Relaxed surfaces of WB (Cmcm)

Miller indices refer to the conventional cell with roughly a = 3.2 Å, b = 8.5 Å, c = 3.1 Å. A slab's termination, or an adsorbate's site, needn't be the most stable one. Unless it was free, the lattice is the bulk crystal's, which may come from another functional.

A (010) slab (6 B and 6 W atoms), relaxed in RPBE:
12
Lattice="3.1179 0 0 0 3.192 0 0 0 26.5007" pbc="T T F"
B 0.779 0 7.616
W 2.338 1.596 8.055
W 0.779 0 9.909
B 2.338 1.596 10.572
B 0.779 1.596 11.644
W 2.338 0 12.35
W 0.779 1.596 14.15
B 2.338 0 14.856
B 0.779 0 15.929
W 2.338 1.596 16.592
W 0.779 0 18.445
B 2.338 1.596 18.885

A (010) slab with C added as an adsorbate (24 B, 1 C and 24 W atoms), relaxed in RPBE with the first 24 atoms held:
49
Lattice="0 6.3841 0 -6.2359 -3.192 0 0 0 26.5007" pbc="T T F"
B -5.456 0 6.366
B -2.338 0 6.366
B -5.456 3.192 6.366
B -2.338 3.192 6.366
W -3.897 -1.596 6.805
W -3.897 1.596 6.805
W -0.779 1.596 6.805
W -0.779 4.788 6.805
W -5.456 0 8.659
W -2.338 0 8.659
W -5.456 3.192 8.659
W -2.338 3.192 8.659
B -3.897 -1.596 9.322
B -3.897 1.596 9.322
B -0.779 1.596 9.322
B -0.779 4.788 9.322
B -5.456 -1.596 10.394
B -5.456 1.596 10.394
B -2.338 1.596 10.394
B -2.338 4.788 10.394
W -3.897 0 11.1
W -0.779 0 11.1
W -3.897 3.192 11.1
W -0.779 3.192 11.1
W -5.456 -1.596 12.898
W -5.456 1.596 12.898
W -2.333 1.596 12.898
W -2.344 4.788 12.898
B -3.899 -0.006 13.614
B -0.778 0.006 13.614
B -3.899 3.198 13.614
B -0.778 3.186 13.614
B -5.456 0.007 14.675
B -2.339 0 14.682
B -5.456 3.185 14.675
B -2.338 3.192 14.682
W -3.884 1.596 15.326
W -0.793 4.788 15.326
W -3.908 -1.596 15.368
W -0.77 1.596 15.369
W -2.338 0 17.205
W -5.456 0.09 17.187
W -5.456 3.101 17.187
W -2.339 3.192 17.205
B -3.871 1.596 17.634
B -0.806 4.788 17.634
B -3.984 -1.596 17.844
B -0.693 1.596 17.844
C -5.456 -1.596 18.451

A (010) slab with O added as an adsorbate (24 B, 1 O and 24 W atoms), relaxed in RPBE with the first 24 atoms held:
49
Lattice="0 6.3841 0 -6.2359 -3.192 0 0 0 26.5007" pbc="T T F"
B -5.456 0 6.366
B -2.338 0 6.366
B -5.456 3.192 6.366
B -2.338 3.192 6.366
W -3.897 -1.596 6.805
W -3.897 1.596 6.805
W -0.779 1.596 6.805
W -0.779 4.788 6.805
W -5.456 0 8.659
W -2.338 0 8.659
W -5.456 3.192 8.659
W -2.338 3.192 8.659
B -3.897 -1.596 9.322
B -3.897 1.596 9.322
B -0.779 1.596 9.322
B -0.779 4.788 9.322
B -5.456 -1.596 10.394
B -5.456 1.596 10.394
B -2.338 1.596 10.394
B -2.338 4.788 10.394
W -3.897 0 11.1
W -0.779 0 11.1
W -3.897 3.192 11.1
W -0.779 3.192 11.1
W -5.446 -1.594 12.908
W -5.463 1.596 12.89
W -2.334 1.596 12.89
W -2.35 4.791 12.908
B -3.899 -0.003 13.616
B -0.781 0.001 13.596
B -3.899 3.199 13.607
B -0.779 3.193 13.596
B -5.452 0 14.676
B -2.346 0 14.676
B -5.467 3.192 14.68
B -2.332 3.192 14.68
W -3.9 1.604 15.313
W -0.778 1.605 15.335
W -0.784 4.797 15.335
W -3.9 -1.621 15.404
W -5.481 0.058 17.172
W -2.319 0.056 17.173
W -5.456 3.196 17.201
W -2.345 3.196 17.202
B -3.9 1.582 17.558
B -0.775 1.646 17.646
B -0.789 4.838 17.646
B -3.901 -1.486 17.873
O -3.905 3.893 18.805

A (010) slab with O added as an adsorbate (24 B, 1 O and 24 W atoms), relaxed in RPBE with the first 24 atoms held:
49
Lattice="0 6.3841 0 -6.2359 -3.192 0 0 0 26.5007" pbc="T T F"
B -5.456 0 6.366
B -2.338 0 6.366
B -5.456 3.192 6.366
B -2.338 3.192 6.366
W -3.897 -1.596 6.805
W -3.897 1.596 6.805
W -0.779 1.596 6.805
W -0.779 4.788 6.805
W -5.456 0 8.659
W -2.338 0 8.659
W -5.456 3.192 8.659
W -2.338 3.192 8.659
B -3.897 -1.596 9.322
B -3.897 1.596 9.322
B -0.779 1.596 9.322
B -0.779 4.788 9.322
B -5.456 -1.596 10.394
B -5.456 1.596 10.394
B -2.338 1.596 10.394
B -2.338 4.788 10.394
W -3.897 0 11.1
W -0.779 0 11.1
W -3.897 3.192 11.1
W -0.779 3.192 11.1
W -5.456 -1.597 12.884
W -5.456 1.597 12.884
W -2.338 1.596 12.904
W -2.338 4.788 12.904
B -3.906 0 13.617
B -0.778 0 13.614
B -3.898 3.192 13.614
B -0.771 3.192 13.617
B -5.456 3.192 14.636
B -5.456 0 14.697
B -2.363 0 14.704
B -2.314 3.192 14.704
W -3.913 -1.606 15.344
W -3.913 1.606 15.344
W -0.764 1.586 15.344
W -0.764 4.798 15.344
W -5.456 0 17.218
W -2.314 0 17.213
W -2.363 3.192 17.213
B -3.887 -1.576 17.643
B -3.887 1.576 17.643
B -0.79 1.616 17.643
B -0.79 4.768 17.643
W -5.456 3.192 18.075
O -5.456 3.192 19.779
